Relaxed structures: I4/mmm La2BiO2(101) on Cmcm LaRh(010)

5 cells of La2BiO2(101) on 9 of LaRh(010), with [15-1] along [001]; the film is strained by +0.5% and −2.4% in the plane and +1.3% along its normal. The learned potential PET-MAD placed the film on the substrate, for up to three pairs of terminations. DFT then relaxed up to 6 Å on each side of the interface, with the rest of the substrate held and the rest of the film rigid, and the same atoms of each slab alone.

The interface (15 Bi, 66 La, 30 O and 36 Rh atoms), relaxed in r2SCAN+rVV10:
147
Lattice="0 12.2935 0 -11.8979 -4.0978 0 0 0 34.56" pbc="T T F"
La -9.92 -3.07 6.585
La -9.92 1.028 6.585
La -5.954 1.028 6.585
La -1.988 1.028 6.585
La -9.92 5.126 6.585
La -5.954 5.126 6.585
La -1.988 5.126 6.585
La -5.954 9.224 6.585
La -1.988 9.224 6.585
Rh -7.944 -1.026 7.159
Rh -3.978 -1.026 7.159
Rh -7.944 3.072 7.159
Rh -3.978 3.072 7.159
Rh -0.012 3.072 7.159
Rh -7.944 7.17 7.159
Rh -3.978 7.17 7.159
Rh -0.012 7.17 7.159
Rh -0.012 11.267 7.159
Rh -7.932 1.025 9.164
Rh -3.966 1.025 9.164
Rh -0.001 1.025 9.164
Rh -7.932 5.122 9.164
Rh -3.966 5.122 9.164
Rh -0.001 5.122 9.164
Rh -7.932 9.22 9.164
Rh -3.966 9.22 9.164
Rh -0.001 9.22 9.164
La -9.92 -1.022 9.688
La -5.954 -1.022 9.688
La -9.92 3.076 9.688
La -5.954 3.076 9.688
La -1.988 3.076 9.688
La -9.92 7.174 9.688
La -5.954 7.174 9.688
La -1.988 7.174 9.688
La -1.988 11.272 9.688
La -7.921 9.162 12.137
La -11.886 1.055 12.25
La -0.005 1.125 12.183
La -3.938 4.947 12.218
La -0.029 9.252 12.213
La -4.008 0.936 12.304
La -4.006 9.239 12.275
La -7.925 1.155 12.358
La -7.959 5.109 12.351
Rh -1.952 3.095 12.739
Rh -5.943 6.993 12.748
Rh -9.876 7.323 12.735
Rh -9.935 -0.78 12.775
Rh -5.972 -0.979 12.923
Rh -2.033 7.191 12.868
Rh -9.996 3.139 12.971
Rh -2.048 10.943 12.993
Rh -5.923 2.734 13.204
Rh -1.978 0.91 14.416
Rh -10.008 -2.88 14.585
Rh -5.929 4.85 14.709
Rh -9.925 5.367 14.687
Rh -6.039 9.002 14.735
Rh -1.98 4.885 14.787
La -8.017 -1.259 15.049
Rh -9.729 1.318 15.068
Rh -2.214 9.141 15.113
La -4.161 6.792 15.185
La -11.801 7.332 15.247
Rh -6.002 0.884 15.272
La -0.391 7.317 15.256
La -3.537 2.492 15.654
La -7.764 7.31 15.701
La -11.585 -0.379 15.812
La -4.28 -1.249 15.858
La -8.284 3.607 15.966
Bi -10.29 -2.957 17.41
Bi -7.975 0.774 17.412
Bi -5.442 4.434 17.444
Bi -1.122 9.977 17.738
Bi -2.716 7.515 17.883
O -11.806 0.64 18.143
O -4.932 -1.324 18.23
O -2.719 1.943 18.151
O -9.288 4.086 18.221
O -7.372 7.475 18.207
La -11.268 2.892 18.571
La -2.158 4.146 18.708
La -7.014 9.805 18.655
La -9.404 6.376 18.804
La -4.785 1.007 18.86
La -1.152 0.765 19.816
La -10.421 -0.332 19.914
La -5.869 6.551 19.927
La -7.946 3.148 20.001
La -3.614 9.949 20.001
O -0.774 3.006 20.243
O -3.27 -0.059 20.312
O -10.085 2.046 20.268
O -5.667 8.852 20.291
O -7.914 5.493 20.355
Bi -2.032 6.795 21.169
Bi -0.077 9.544 21.184
Bi -7.042 -0.063 21.326
Bi -4.516 3.473 21.277
Bi -9.598 8.787 21.267
O -10.951 0.151 22.218
O -1.458 1.024 22.228
O -8.569 3.494 22.277
O -6.228 6.814 22.291
O -3.909 10.124 22.335
La -10.67 2.476 22.556
La -1.201 3.333 22.583
La -3.637 0.166 22.687
La -8.363 5.838 22.658
La -6.05 9.143 22.679
La -9.503 -0.839 23.789
La -7.123 2.44 23.789
La -4.744 5.718 23.789
La -11.883 8.177 23.789
La -2.364 8.996 23.789
O -11.634 -1.8 24.207
O -9.255 1.479 24.207
O -6.875 4.757 24.207
O -4.496 8.035 24.207
O -2.116 11.313 24.207
Bi -6.009 -0.755 25.531
Bi -3.63 2.523 25.531
Bi -10.768 4.982 25.531
Bi -1.25 5.801 25.531
Bi -8.389 8.26 25.531
O -10.006 -0.473 26.159
O -0.488 0.346 26.159
O -7.627 2.805 26.159
O -5.247 6.083 26.159
O -2.868 9.361 26.159
La -2.604 -0.622 26.422
La -9.743 1.837 26.422
La -0.225 2.656 26.422
La -7.364 5.115 26.422
La -4.984 8.393 26.422
La -8.713 -1.397 27.716
La -6.333 1.881 27.716
La -3.954 5.16 27.716
La -11.092 7.618 27.716
La -1.574 8.438 27.716
O -10.735 -2.437 28.128
O -8.355 0.841 28.128
O -5.976 4.119 28.128
O -3.596 7.397 28.128
O -1.217 10.676 28.128

The strained slab of I4/mmm La2BiO2(101) alone (15 Bi, 30 La and 30 O atoms), relaxed in r2SCAN+rVV10:
75
Lattice="0 12.2935 0 -11.8979 -4.0978 0 0 0 24" pbc="T T F"
Bi -10.06 -2.965 7.079
Bi -7.675 0.334 7.065
O -11.719 0.637 7.148
Bi -5.265 3.611 7.085
Bi -2.89 6.844 7.101
Bi -0.526 10.129 7.089
O -2.22 1.438 7.164
O -9.342 3.934 7.156
O -6.975 7.22 7.175
O -4.605 10.483 7.181
La -11.343 2.867 7.307
La -1.82 3.663 7.3
La -8.983 6.166 7.337
La -4.247 0.421 7.367
La -6.628 9.454 7.369
La -10.48 -0.228 8.907
La -0.968 0.576 8.912
La -8.097 3.063 8.908
La -5.726 6.341 8.919
La -3.346 9.6 8.913
O -10.297 2.133 9.241
O -0.779 2.941 9.238
O -3.152 -0.344 9.265
O -7.918 5.412 9.253
O -5.53 8.682 9.266
Bi -7.011 -0.137 10.024
Bi -4.641 3.122 10.048
Bi -9.388 8.879 10.039
Bi -11.78 5.58 10.068
Bi -2.267 6.392 10.076
O -11.017 0.148 11.23
O -1.499 0.968 11.236
O -8.637 3.43 11.234
O -6.267 6.711 11.243
O -3.884 9.986 11.241
La -3.648 0.02 11.491
La -10.79 2.483 11.474
La -1.268 3.299 11.473
La -8.415 5.762 11.487
La -6.03 9.041 11.495
La -9.558 -0.903 12.683
La -7.178 2.375 12.683
La -4.799 5.653 12.683
La -2.419 8.932 12.683
La -0.04 12.21 12.683
O -11.689 -1.864 13.101
O -9.309 1.414 13.101
O -6.93 4.692 13.101
O -4.55 7.971 13.101
O -2.171 11.249 13.101
Bi -6.064 -0.82 14.425
Bi -3.684 2.459 14.425
Bi -10.823 4.917 14.425
Bi -1.305 5.737 14.425
Bi -8.444 8.195 14.425
O -10.061 -0.538 15.053
O -0.543 0.281 15.053
O -7.681 2.74 15.053
O -5.302 6.018 15.053
O -2.922 9.297 15.053
La -2.659 -0.687 15.316
La -9.798 1.772 15.316
La -0.28 2.592 15.316
La -7.418 5.05 15.316
La -5.039 8.329 15.316
La -8.767 -1.461 16.61
La -6.388 1.817 16.61
La -4.008 5.095 16.61
La -11.147 7.554 16.61
La -1.629 8.373 16.61
O -10.79 -2.502 17.022
O -8.41 0.776 17.022
O -6.031 4.055 17.022
O -3.651 7.333 17.022
O -1.272 10.611 17.022

The interface (15 Bi, 66 La, 30 O and 36 Rh atoms), relaxed in r2SCAN+rVV10:
147
Lattice="0 12.2935 0 -11.8979 -4.0978 0 0 0 34.56" pbc="T T F"
La -9.92 -3.07 6.863
La -9.92 1.028 6.863
La -5.954 1.028 6.863
La -1.988 1.028 6.863
La -9.92 5.126 6.863
La -5.954 5.126 6.863
La -1.988 5.126 6.863
La -5.954 9.224 6.863
La -1.988 9.224 6.863
Rh -7.944 -1.026 7.436
Rh -3.978 -1.026 7.436
Rh -7.944 3.072 7.436
Rh -3.978 3.072 7.436
Rh -0.012 3.072 7.436
Rh -7.944 7.17 7.436
Rh -3.978 7.17 7.436
Rh -0.012 7.17 7.436
Rh -0.012 11.267 7.436
Rh -7.932 1.025 9.442
Rh -3.966 1.025 9.442
Rh -0.001 1.025 9.442
Rh -7.932 5.122 9.442
Rh -3.966 5.122 9.442
Rh -0.001 5.122 9.442
Rh -7.932 9.22 9.442
Rh -3.966 9.22 9.442
Rh -0.001 9.22 9.442
La -9.92 -1.022 9.965
La -5.954 -1.022 9.965
La -9.92 3.076 9.965
La -5.954 3.076 9.965
La -1.988 3.076 9.965
La -9.92 7.174 9.965
La -5.954 7.174 9.965
La -1.988 7.174 9.965
La -1.988 11.272 9.965
La -3.967 9.352 12.444
La -0.036 1.042 12.498
La -11.875 1.093 12.47
La -7.918 5.005 12.495
La -3.983 5.056 12.471
La -7.958 9.211 12.465
La -0.011 9.213 12.486
La -7.896 0.965 12.599
La -3.979 1.033 12.616
Rh -9.856 7.112 12.957
Rh -6.013 7.085 12.98
Rh -1.996 7.359 12.977
Rh -9.952 -0.952 13.076
Rh -9.905 2.963 13.12
Rh -1.954 3.11 13.063
Rh -2.01 11.406 13.134
Rh -5.933 2.961 13.221
Rh -5.908 -0.951 13.268
Rh -10.113 -3.123 14.946
Rh -2.079 5.37 14.934
Rh -9.765 5.023 14.993
Rh -6.053 9.133 15.019
La -4.223 7.303 15.221
Rh -2.035 9.434 15.152
Rh -9.871 1.013 15.334
Rh -1.789 1.195 15.3
Rh -6.004 4.935 15.251
La -0.053 3.298 15.527
La -11.691 7.088 15.52
La -7.925 6.981 15.56
La -8.104 -1.369 15.652
La -3.932 -1.019 15.725
La -7.879 2.915 15.669
La -3.741 3.101 15.717
La -0.141 7.185 15.698
Rh -5.927 0.641 15.777
O -6.597 1.689 17.636
O -8.615 -1.875 17.941
O -3.584 4.05 17.947
O -11.152 6.928 17.9
O -0.973 7.413 17.912
La -3.073 6.327 18.122
La -10.66 -3.075 18.304
La -1.177 9.772 18.395
La -8.398 0.424 18.533
La -5.853 3.688 18.548
La -7.134 9.282 19.444
La -9.551 5.869 19.489
La -4.747 0.175 19.59
La -11.633 2.432 19.681
La -2.223 3.154 19.656
O -9.181 8.156 19.694
O -6.839 -0.711 19.818
O -1.871 5.492 19.805
O -4.488 2.395 19.911
O -11.544 4.809 19.874
Bi -5.713 6.335 20.605
Bi -3.77 9.038 20.554
Bi -1.448 -0.058 20.73
Bi -10.778 -0.706 20.792
Bi -8.267 2.88 20.811
O -9.916 6.212 21.746
O -7.562 9.5 21.737
O -5.191 0.445 21.804
O -2.807 3.697 21.815
O -0.414 7.001 21.816
La -7.32 -0.502 22.244
La -2.505 6 22.17
La -9.651 8.507 22.17
La -0.139 9.32 22.219
La -4.931 2.766 22.273
La -3.715 -0.593 23.443
La -10.853 1.866 23.443
La -1.335 2.686 23.443
La -8.474 5.144 23.443
La -6.094 8.422 23.443
O -5.839 -1.567 23.706
O -3.459 1.711 23.706
O -10.598 4.17 23.706
O -1.08 4.989 23.706
O -8.219 7.448 23.706
Bi -9.805 -1.268 24.935
Bi -7.425 2.01 24.935
Bi -5.045 5.288 24.935
Bi -2.666 8.566 24.935
Bi -0.286 11.845 24.935
O -4.207 -0.246 25.706
O -11.346 2.213 25.706
O -1.828 3.033 25.706
O -8.966 5.491 25.706
O -6.587 8.77 25.706
La -6.368 -1.188 26.032
La -3.989 2.09 26.032
La -11.127 4.549 26.032
La -1.609 5.368 26.032
La -8.748 7.827 26.032
La -3.116 -1.015 27.61
La -10.255 1.443 27.61
La -0.737 2.263 27.61
La -7.875 4.722 27.61
La -5.496 8 27.61
O -2.75 1.222 27.776
O -9.888 3.68 27.776
O -0.37 4.5 27.776
O -7.509 6.958 27.776
O -5.129 10.237 27.776
Bi -9.186 -1.73 27.861
Bi -6.806 1.548 27.861
Bi -4.427 4.826 27.861
Bi -11.565 7.285 27.861
Bi -2.047 8.105 27.861

The strained slab of I4/mmm La2BiO2(101) alone (15 Bi, 30 La and 30 O atoms), relaxed in r2SCAN+rVV10:
75
Lattice="0 12.2935 0 -11.8979 -4.0978 0 0 0 23.04" pbc="T T F"
O -8.462 -2.17 6.581
O -6.097 1.121 6.584
O -3.739 4.411 6.587
O -10.853 6.848 6.581
O -1.354 7.686 6.588
La -10.488 -3.2 7.006
La -8.117 0.079 7.011
La -5.755 3.369 7.026
La -3.38 6.655 7.031
La -0.985 9.927 7.02
La -4.685 0.114 8.285
La -11.836 2.571 8.282
La -2.317 3.396 8.282
La -9.445 5.838 8.287
La -7.057 9.119 8.289
O -6.799 -0.862 8.536
O -4.431 2.422 8.541
O -11.566 4.879 8.54
O -2.052 5.701 8.54
O -9.177 8.149 8.534
Bi -10.782 -0.602 9.213
Bi -1.242 0.247 9.217
Bi -8.415 2.662 9.221
Bi -6.016 5.962 9.238
Bi -3.63 9.254 9.236
O -5.209 0.492 10.477
O -2.831 3.769 10.478
O -9.968 6.225 10.476
O -0.452 7.046 10.478
O -7.591 9.507 10.476
La -7.327 -0.475 10.911
La -4.95 2.806 10.916
La -2.573 6.083 10.917
La -9.707 8.538 10.909
La -0.192 9.358 10.915
La -3.722 -0.576 12.088
La -10.861 1.883 12.088
La -1.342 2.703 12.088
La -8.481 5.161 12.088
La -6.101 8.44 12.088
O -5.846 -1.55 12.351
O -3.466 1.728 12.351
O -10.605 4.187 12.351
O -1.087 5.006 12.351
O -8.226 7.465 12.351
Bi -9.812 -1.251 13.58
Bi -7.432 2.027 13.58
Bi -5.053 5.305 13.58
Bi -2.673 8.584 13.58
Bi -0.293 11.862 13.58
O -4.214 -0.228 14.35
O -11.353 2.23 14.35
O -1.835 3.05 14.35
O -8.973 5.509 14.35
O -6.594 8.787 14.35
La -6.375 -1.171 14.677
La -3.996 2.107 14.677
La -11.134 4.566 14.677
La -1.616 5.385 14.677
La -8.755 7.844 14.677
La -3.124 -0.998 16.254
La -10.262 1.461 16.254
La -0.744 2.28 16.254
La -7.883 4.739 16.254
La -5.503 8.017 16.254
O -2.757 1.239 16.42
O -9.896 3.697 16.42
O -0.377 4.517 16.42
O -7.516 6.976 16.42
O -5.136 10.254 16.42
Bi -9.193 -1.713 16.505
Bi -6.813 1.565 16.505
Bi -4.434 4.843 16.505
Bi -11.572 7.302 16.505
Bi -2.054 8.122 16.505
